Relaxed structures: amorphous Ge36S44Se20

A learned potential made each cell by melting and quenching, and DFT then relaxed it at 0 K.

A cell of the glass, with its volume free (Ge36S44Se20), relaxed in r2SCAN+rVV10:
100
Lattice="14.0468 0 0 0 14.0468 0 0 0 14.0468" pbc="T T T"
Se 13.434 1.419 0.252
Ge 4.9 7.849 0.356
S 4.675 12.036 0.354
Se 7.471 2.683 0.53
Se 6.711 6.34 0.509
S 2.794 7.113 0.62
Se 9.995 13.351 0.593
Ge 6.477 11.008 1.219
S 11.843 4.51 1.357
S 4.181 0.875 1.837
Ge 12.504 2.521 2.117
Se 5.538 9.096 2.287
S 10.734 7.472 2.494
Ge 7.19 4.295 2.56
S 10.543 10.703 2.717
Se 7.415 12.674 2.715
Se 13.098 13.071 2.654
Se 4.574 4.558 2.967
S 10.681 1.662 3.054
Ge 11.896 5.721 3.201
S 13.809 9.486 3.192
S 0.114 2.831 3.564
S 2.243 11.8 3.615
Ge 11.673 9.064 3.73
Ge 4.578 2.104 3.781
S 7.103 2.171 3.924
S 13.906 6.367 3.951
Ge 0.086 11.505 4.048
Ge 9.067 11.593 4.086
Ge 11.744 0.095 4.268
S 5.245 11.224 4.654
Se 7.402 5.787 5.008
Se 2.557 8.406 5.089
S 11.173 4.993 5.206
Ge 3.196 10.649 5.249
Ge 13.624 1.463 5.263
Ge 4.868 5.297 5.292
S 2.394 4.888 5.367
S 8.422 9.898 5.388
S 10.088 13.13 5.42
S 1.646 0.626 5.527
Ge 7.288 3.541 5.699
Ge 12.702 6.538 5.824
Se 11.627 8.646 6.094
S 13.56 11.728 6.217
Ge 4.28 7.44 6.443
Ge 6.521 10.567 6.353
S 5.323 3.61 6.742
S 9.017 2.719 6.786
S 13.119 2.737 7.035
Ge 1.154 13.07 6.964
Ge 4.991 13.516 6.98
Ge 2.01 5.184 7.468
S 5.725 8.816 7.504
Se 2.986 11.626 7.468
S 6.747 12.193 7.802
Se 13.762 6.016 7.954
S 8.974 6.316 7.966
S 3.309 6.758 8.365
Ge 9.039 4.14 8.51
Ge 0.435 2.056 8.679
Se 2.438 3.309 8.84
S 10.902 0.554 8.853
Se 4.579 0.794 8.99
S 0.621 13.875 8.954
S 11.676 11.125 9.166
S 11.11 4.17 9.266
Ge 0.147 8.271 9.331
S 7.574 3.168 9.864
Ge 8.406 7.111 9.986
S 8.686 9.315 9.978
S 6.26 6.542 10.223
S 11.995 7.724 10.241
Ge 11.441 2.236 10.255
Ge 10.994 12.925 10.303
Ge 10.829 9.61 10.587
S 13.614 2.55 10.673
S 4.604 11.571 10.712
S 8.933 12.592 11.113
Ge 4.563 13.788 11.09
Se 1.321 6.792 11.152
Ge 7.257 4.843 11.31
S 9.213 5.945 11.709
S 12.582 13.252 11.827
Se 10.185 2.195 12.243
Ge 13.035 6.329 12.229
Se 2.663 0.304 12.44
S 5.075 8.775 12.398
Se 6.26 0.727 12.472
S 11.11 10.112 12.734
Ge 4.057 10.723 12.688
S 1.816 10.392 12.862
Ge 9.484 11.645 13.07
Ge 1.532 8.205 13.159
Ge 11.503 0.523 13.256
Se 3.941 3.769 13.36
Ge 6.239 4.266 13.431
Ge 4.357 1.436 13.735
S 7.971 10.191 13.827
S 13.526 7.873 13.898

A cell of the glass, with its volume free (Ge36S44Se20), relaxed in r2SCAN+rVV10:
100
Lattice="13.9443 0 0 0 13.9443 0 0 0 13.9443" pbc="T T T"
S 11.219 1.407 0.022
Ge 0.653 8.23 0.138
S 3.249 1.364 0.349
Ge 13.455 1.438 0.276
Ge 2.345 3.416 0.484
S 2.79 7.781 0.726
Ge 10.192 3.222 0.932
S 3.285 11.493 0.969
Ge 5.374 12.199 1.066
Se 0.121 3.457 1.302
S 0.198 13.462 1.305
S 9.483 12.554 1.422
S 8.342 2.156 1.604
S 13.69 9.673 1.598
Ge 8.837 10.119 1.631
S 5.967 0.221 1.936
S 10.935 7.637 2.035
S 3.539 4.355 2.093
Ge 2.619 6.367 2.452
S 6.598 10.965 2.539
Se 7.632 5.636 2.607
S 11.198 4.111 2.715
Ge 7.721 13.01 2.723
Ge 9.925 5.938 3.07
Ge 0.012 0.33 3.391
Ge 7.803 3.394 3.385
Se 0.461 6.355 3.464
S 11.919 0.993 3.628
Ge 0.276 8.715 3.554
Se 2.059 1.455 3.705
Ge 10.798 12.682 3.665
S 4.207 6.701 3.987
S 9.188 10.055 4.019
Ge 10.761 8.536 4.096
S 2.17 9.727 4.198
Se 5.786 2.688 4.41
Se 8.712 13.656 4.675
Se 4.409 12.756 4.822
S 12.655 9.356 4.994
S 10.16 6.662 5.165
Se 9.176 3.325 5.348
Ge 3.367 8.228 5.364
Se 0.41 12.585 5.416
Se 5.534 9.136 5.705
S 2.528 4.306 5.773
Ge 1.657 2.281 5.893
Ge 6.991 3.551 6.278
Ge 2.66 13.042 6.344
S 13.438 2.245 6.396
Ge 5.086 11.253 6.57
S 13.057 5.718 6.782
Se 6.593 5.811 6.916
Se 11.105 13.226 6.923
Ge 13.245 0.115 7.058
Ge 1.291 5.457 7.229
S 2.789 1.067 7.379
S 9.72 9.578 7.434
Se 2.436 7.542 7.479
S 6.862 12.174 7.541
Se 3.126 11.375 7.942
S 6.564 2.566 8.241
Ge 9.909 1.069 8.272
Ge 8.027 10.497 8.489
S 10.997 3.281 8.657
Ge 12.75 4.738 8.793
Ge 9.315 7.714 8.834
Ge 6.416 4.692 8.978
Se 6.809 8.515 8.998
S 0.284 13.771 9.044
S 1.009 4.258 9.118
S 12.358 10.631 9.635
S 4.454 5.21 9.89
Ge 12.563 12.788 10.2
S 10.713 0.148 10.313
S 8.091 5.332 10.299
S 12.118 5.991 10.512
Se 8.761 11.352 10.574
S 4.009 1.758 10.775
Ge 10.955 2.492 11.169
Ge 9.299 9.018 11.162
Ge 6.188 9.936 11.231
Ge 0.304 6.572 11.334
S 8.643 1.952 11.495
S 2.459 12.678 11.527
Ge 4.369 3.808 11.622
S 3.894 9.353 11.839
Ge 12.646 10.299 11.841
Se 0.315 1.64 11.98
Ge 7.97 3.961 12.058
S 0.757 9.368 12.116
Ge 2.576 0.846 12.224
S 12.888 12.468 12.376
S 2.509 4.61 12.556
Se 7.511 8.451 12.675
Ge 3.793 11.333 12.714
S 5.921 12.165 12.851
Se 10.941 9.214 12.958
S 6.003 3.986 13.145
Se 9.728 4.978 13.337
S 13.407 6.476 13.531

A cell of the glass, with its volume free (Ge36S44Se20), relaxed in r2SCAN+rVV10:
100
Lattice="14.0485 0 0 0 14.0485 0 0 0 14.0485" pbc="T T T"
Ge 6.838 2.295 0.024
Ge 9.497 4.769 0.025
Se 12.584 8.388 0.224
S 13.595 4.483 0.304
S 2.279 7.759 0.403
Se 12.611 0.757 0.505
S 4.676 2.291 0.552
S 5.792 6.343 0.575
S 8.575 8.909 0.901
Ge 4.411 8 1.05
S 5.392 9.989 0.989
S 7.493 0.472 1.105
S 7.788 3.932 1.161
S 4.096 12.884 1.156
Ge 10.618 8.049 1.392
Ge 5.363 0.542 1.765
Se 10.56 5.712 1.898
S 3.232 4.446 2.512
Ge 1.558 7.875 2.547
Se 0.784 10.077 2.927
Ge 0.979 4.024 3.148
Se 8.553 12.199 3.107
S 12.342 12.314 3.087
Se 3.94 8.078 3.426
S 1.824 0.409 3.503
S 0.333 6.378 3.508
Se 10.816 8.709 3.704
Ge 12.604 10.233 3.835
S 5.491 0.809 3.949
S 10.589 1.281 3.995
Ge 4.229 5.682 3.952
Ge 10.519 13.149 4.105
S 6.426 5.284 4.163
Se 3.833 11.428 4.537
Ge 3.638 13.836 4.644
Ge 8.077 11.811 5.361
Ge 1.158 1.262 5.516
S 7.13 9.784 5.521
Se 0.999 3.592 5.636
Ge 12.006 2.139 5.682
S 3.698 5.788 6.099
S 12.819 10.264 6.088
Ge 1.079 11.348 6.053
S 13.364 0.289 6.235
Se 1.995 8.831 6.182
Ge 5.844 5.206 6.309
Ge 13.606 8.002 6.304
Ge 5.42 11.033 6.271
Se 10.123 12.406 6.346
S 6.537 12.937 6.562
Se 3.048 0.511 6.787
S 5.822 3.227 7.372
Ge 10.02 4.187 7.612
S 10.246 8.474 7.641
Se 7.185 6.458 7.786
S 10.946 1.992 7.956
S 4.888 9.992 8.151
Ge 2.676 9.732 8.286
S 1.43 11.5 8.429
Ge 8.802 1.22 8.461
S 13.62 8.294 8.742
Ge 6.73 4.456 8.999
Se 1.86 4.84 8.951
Se 11.832 5.077 9.09
Ge 11.494 7.345 9.136
S 11.706 11.435 9.14
S 8.022 10.73 9.336
Ge 10.107 9.918 9.369
S 8.672 3.481 9.565
Ge 1.126 6.966 9.817
S 5.976 13.48 9.812
Se 3.622 1.866 10.008
S 2.847 8.353 10.055
Ge 3.491 4.146 10.605
S 5.478 5.158 10.714
Ge 7.698 12.437 10.763
Se 9.476 0.023 10.874
S 10.702 8.43 10.932
Ge 11.385 12.554 11.038
S 13.287 13.692 11.002
Se 13.77 2.838 11.268
Ge 5.177 0.745 11.492
Se 13.929 6.848 11.791
S 6.948 2.082 11.873
S 6.351 8.556 11.865
Se 3.601 11.239 11.954
Ge 0.615 4.697 12.411
S 8.735 6.13 12.473
Ge 13 10.215 12.556
S 2.839 4.687 12.666
S 10.426 3.21 12.787
Ge 5.648 10.428 12.848
S 10.907 11.366 12.792
S 1.922 0.641 12.858
S 7.283 11.968 12.905
Ge 3.717 13.386 13.04
Ge 0.009 13.547 13.133
Ge 12.572 2.766 13.334
Ge 7.424 7.545 13.585
S 0.259 11.609 14.039

A cell of the glass, with its volume free (Ge36S44Se20), relaxed in r2SCAN+rVV10:
100
Lattice="14.2787 0 0 0 14.2787 0 0 0 14.2787" pbc="T T T"
Ge 9.876 12.399 0.211
S 11.389 2.204 0.276
S 2.708 5.402 0.296
Ge 6.696 13.849 0.405
Se 4.446 10.703 0.472
S 10.558 5.304 0.644
S 6.817 5.529 0.619
Ge 11.066 7.471 0.595
Ge 1.029 12.56 0.609
S 11.114 10.64 0.817
S 0.572 10.413 1.007
Se 13.388 13.776 1.207
Ge 9.625 1.345 1.367
Se 4.56 2.512 1.794
Ge 2.672 3.935 1.981
S 2.349 13.507 2.145
Ge 4.181 12.266 2.247
S 0.708 3.026 2.27
S 4.361 7.375 2.324
Se 9.907 13.502 2.313
Ge 5.176 9.506 2.386
Ge 6.614 6.695 2.499
Se 7.451 8.929 2.652
Se 6.101 13.573 2.695
Se 10.937 8.337 2.796
S 9.087 2.75 3.012
S 12.163 4.683 3.55
S 4.215 10.761 3.948
S 12.525 1.46 4.146
S 3.055 4.81 4.051
Ge 10.888 3 4.338
Se 6.789 5.26 4.326
Ge 11.604 6.681 4.35
Ge 3.135 7.185 4.389
Ge 0.814 3.58 4.576
S 2.118 1.629 4.964
Se 13.677 7.408 5.3
S 11.633 10.46 5.363
Ge 5.258 6.518 5.719
S 9.875 6.816 5.703
Ge 12.362 0.254 6.043
S 13.998 13.027 5.968
S 10.263 13.75 5.976
Se 5.675 2.655 6.272
Se 9.689 2.981 6.371
Ge 3.37 2.234 6.607
S 6.71 7.928 6.712
Ge 12.811 9.103 6.687
S 8.531 10.638 6.808
Ge 10.491 11.703 6.832
S 6.943 13.762 6.817
S 0.373 10.021 7.551
Se 12.651 5.025 7.68
Ge 10.829 6.544 7.703
S 2.567 4.09 7.787
Se 13.079 1.446 7.934
Ge 4.451 5.51 7.862
Se 4.879 10.97 7.906
Ge 5.755 0.958 7.964
Ge 11.39 3.078 8.028
Ge 7.066 11.873 7.995
Ge 13.773 12.023 7.972
S 3.54 0.535 8.052
Ge 5.455 8.727 8.388
S 3.546 7.547 8.489
S 11.654 8.452 8.477
S 9.026 6.001 8.849
Se 11.6 11.982 8.919
S 5.786 4.926 9.526
Se 1.059 12.946 9.497
Ge 2.302 2.817 9.915
S 6.411 1.434 9.998
S 7.851 12.245 10.019
Se 10.366 2.732 10.127
S 6.681 8.592 10.265
Ge 4.837 3.066 10.431
Ge 10 5.041 10.614
Se 1.767 5.092 10.978
Ge 8.067 10.209 11.042
Ge 13.282 4.224 11.067
S 11.785 6.082 11.279
Ge 0.07 12.788 11.639
S 13.457 0.585 11.76
S 13.078 10.948 11.896
S 8.276 4.813 12.021
S 5.38 3.508 12.588
S 10.567 13.488 12.721
S 1.93 12.725 12.859
S 2.16 1.935 13.105
Ge 1.57 4.123 13.136
S 4.917 14.126 13.37
Se 13.578 4.219 13.532
Ge 12.258 0.364 13.613
S 9.291 8.141 13.664
Ge 4.292 1.992 13.779
Ge 8.742 5.99 13.836
S 13.018 7.945 13.877
Ge 13.035 10.178 14.016
Se 7.667 11.739 13.987
S 7.872 1.411 14.26

A cell of the glass, with its volume free (Ge36S44Se20), relaxed in r2SCAN+rVV10:
100
Lattice="14.3059 0 0 0 14.3059 0 0 0 14.3059" pbc="T T T"
Ge 8.288 4.001 0.208
S 1.485 10.019 0.18
Ge 5.62 12.341 0.187
Ge 11.17 1.967 0.322
Se 6.505 2.391 0.262
S 0.203 6.528 0.253
S 5.163 10.139 0.337
Ge 2.057 7.877 0.45
S 3.542 13.081 0.642
S 7.53 5.963 0.795
Se 3.337 4.264 0.89
Ge 12.424 7.266 0.887
S 11.953 9.459 0.887
Ge 0.854 4.073 1.02
Ge 3.264 10.932 1.203
S 10.059 3.535 1.467
Se 7.403 12.398 1.696
Ge 12.663 13.484 1.748
Ge 8.868 0.087 1.96
S 10.614 12.531 2.004
S 12.444 1.372 2.094
S 3.273 7.521 2.275
Se 8.611 9.287 2.544
Ge 6.289 5.646 2.717
Ge 10.927 8.927 2.825
S 1.968 1.045 3.04
Se 11.605 6.647 2.999
S 14.036 12.496 3.11
S 0.129 8.922 3.224
S 3.119 10.976 3.417
Se 0.764 4.809 3.452
S 6.887 3.509 3.723
Ge 2.246 8.935 3.703
S 5.317 14.081 3.944
S 5.649 8.828 4.326
Ge 1.425 2.805 4.37
S 8.292 6.3 4.46
Ge 7.809 8.499 4.608
Ge 3.437 0.717 4.678
S 11.494 9.938 4.699
Se 11.089 3.851 4.888
Ge 12.545 12.373 4.904
Ge 13.541 8.833 5.377
S 3.405 2.776 5.492
Ge 6.974 4.765 5.532
S 14.208 1.899 5.754
S 8.402 13.298 5.856
Ge 6.168 13.46 5.947
Se 2.482 8.384 6.01
S 14.281 11.17 6.001
Se 4.772 5.514 6.087
Ge 4.783 7.859 6.137
Ge 12.912 3.569 6.395
S 8.54 9.488 6.446
S 5.163 11.522 6.369
Se 2.518 13.602 6.494
Ge 10.21 4.383 7.017
Se 14.161 5.514 6.996
Ge 6.678 10.287 7.415
Se 5.835 0.929 7.461
Se 7.958 3.85 7.477
S 10.476 6.577 7.462
S 10.793 11.272 7.593
S 13.312 14.01 7.816
Ge 9.001 12.574 7.919
Ge 0.592 12.292 7.967
S 5.528 8.533 8.143
S 11.619 3.065 8.176
Ge 3.674 0.379 8.284
Ge 12.511 6.546 8.383
S 13.224 8.699 8.374
Ge 11.788 12.826 8.83
S 2.906 2.339 9.03
S 7.464 11.499 9.11
S 9.961 14.032 9.327
Se 3.819 13.026 9.949
Ge 12.493 9.573 10.318
S 12.399 5.499 10.358
Se 6.68 1.507 10.48
S 12.911 11.76 10.477
S 10.514 8.694 10.836
S 0.393 0.728 11.143
Ge 2.168 2.009 11.128
Ge 5.047 0.082 11.451
Se 5.317 4.928 11.653
Ge 11.919 7.166 11.745
Se 1.447 4.173 11.815
Se 13.791 8.609 12.048
Ge 6.629 3.052 12.278
S 8.721 3.903 12.318
S 6.47 13.098 12.587
S 3.704 1.37 12.679
S 12.306 2.429 12.83
S 3.179 7.276 12.94
Ge 3.37 5.011 12.985
Ge 14.216 1.183 13.413
Se 11.114 6.065 13.643
Se 13.061 13.055 13.763
Ge 10.503 12.512 13.864
S 9.591 0.469 13.965

A cell of the glass, with its volume free (Ge36S44Se20), relaxed in r2SCAN+rVV10:
100
Lattice="14.0543 0 0 0 14.0543 0 0 0 14.0543" pbc="T T T"
Se 10.58 12.277 0.018
Ge 2.383 13.193 0.099
Ge 12.643 3.847 0.318
S 4.306 2.047 0.557
S 7.651 3.411 0.745
Se 4.484 12.409 0.775
Ge 8.876 1.352 0.858
S 10.659 4.599 1.009
Se 7.915 7.342 1.352
S 2.75 9.193 1.444
S 1.35 0.562 1.458
Ge 10.748 10.402 1.46
Ge 5.201 0.368 1.819
Se 0.3 3.631 1.916
Ge 5.691 6.839 1.934
S 12.77 10.28 2.311
S 13.535 6.784 2.363
Se 7.411 0.118 2.46
S 10.819 1.701 2.746
S 8.962 10.629 2.823
Ge 4.254 8.55 2.941
Ge 11.11 4.01 3.139
Se 5.439 4.769 3.067
Ge 8.683 8.47 3.31
Ge 2.164 13.978 3.431
Ge 12.657 8.406 3.533
S 5.111 10.506 3.627
S 1.618 11.833 3.732
S 4.241 0.559 3.832
Ge 13.478 4.945 3.814
S 9.251 4.431 4.411
Se 11.964 12.736 4.377
Se 10.58 7.727 4.481
S 3.2 7.533 4.657
Ge 10.904 0.806 4.802
Ge 4.263 5.545 4.934
S 7.23 7.96 4.987
S 0.976 0.797 5.125
Ge 0.158 12.767 5.164
S 13.767 9.114 5.331
Ge 6.131 9.835 5.481
Se 2.666 3.897 5.592
S 9.009 0.553 5.849
Ge 0.716 7.207 6.063
Se 12.01 2.438 6.261
Ge 10.413 4.261 6.27
S 7.22 11.604 6.332
Se 5.481 5.653 6.97
S 11.828 5.878 7.031
S 0.586 11.622 7.069
S 4.755 9.502 7.249
Se 4.212 13.442 7.527
Ge 3.447 4.656 7.7
Ge 10.154 1.129 7.861
Ge 5.584 11.464 7.857
Se 11.645 13.206 7.87
S 9.133 8.334 7.96
Se 8.872 4.396 8.051
Se 1.539 8.355 8.081
Ge 1.981 12.819 8.29
Ge 10.145 6.37 8.428
S 1.128 0.731 8.839
Ge 2.229 6.33 8.996
S 7.166 1.041 9.151
S 3.645 3.002 9.222
Ge 13.077 0.149 9.395
S 12.475 2.263 9.894
S 0.456 5.371 9.937
S 2.278 11.402 9.981
Se 6.475 11.755 10.079
Ge 5.253 0.164 10.225
Ge 9.142 8.57 10.171
S 3.909 6.453 10.513
Se 10.608 6.791 10.709
S 9.876 10.608 10.66
Ge 8.303 1.237 11.04
S 7.13 8.03 11.035
Ge 3.892 4.279 11.062
S 13.09 12.801 11.137
S 10.057 13.927 11.232
Ge 11.179 1.79 11.647
S 9.368 3.13 11.564
Ge 1.186 12.536 11.574
Ge 6.194 9.909 11.728
S 5.995 4.002 11.769
Ge 0.901 5.581 12.109
S 4.029 9.718 12.102
S 2.354 0.264 12.21
S 6.807 0.562 12.603
S 12.83 5.3 12.692
Se 2.351 3.871 12.826
S 1.306 7.684 12.817
Ge 9.47 10.572 12.848
S 7.299 10.907 13.371
Ge 6.133 2.586 13.491
S 1.154 11.424 13.504
Se 12.504 1.591 13.57
Ge 3.364 8.127 13.624
S 4.861 6.527 13.897
Se 10.489 8.683 13.875
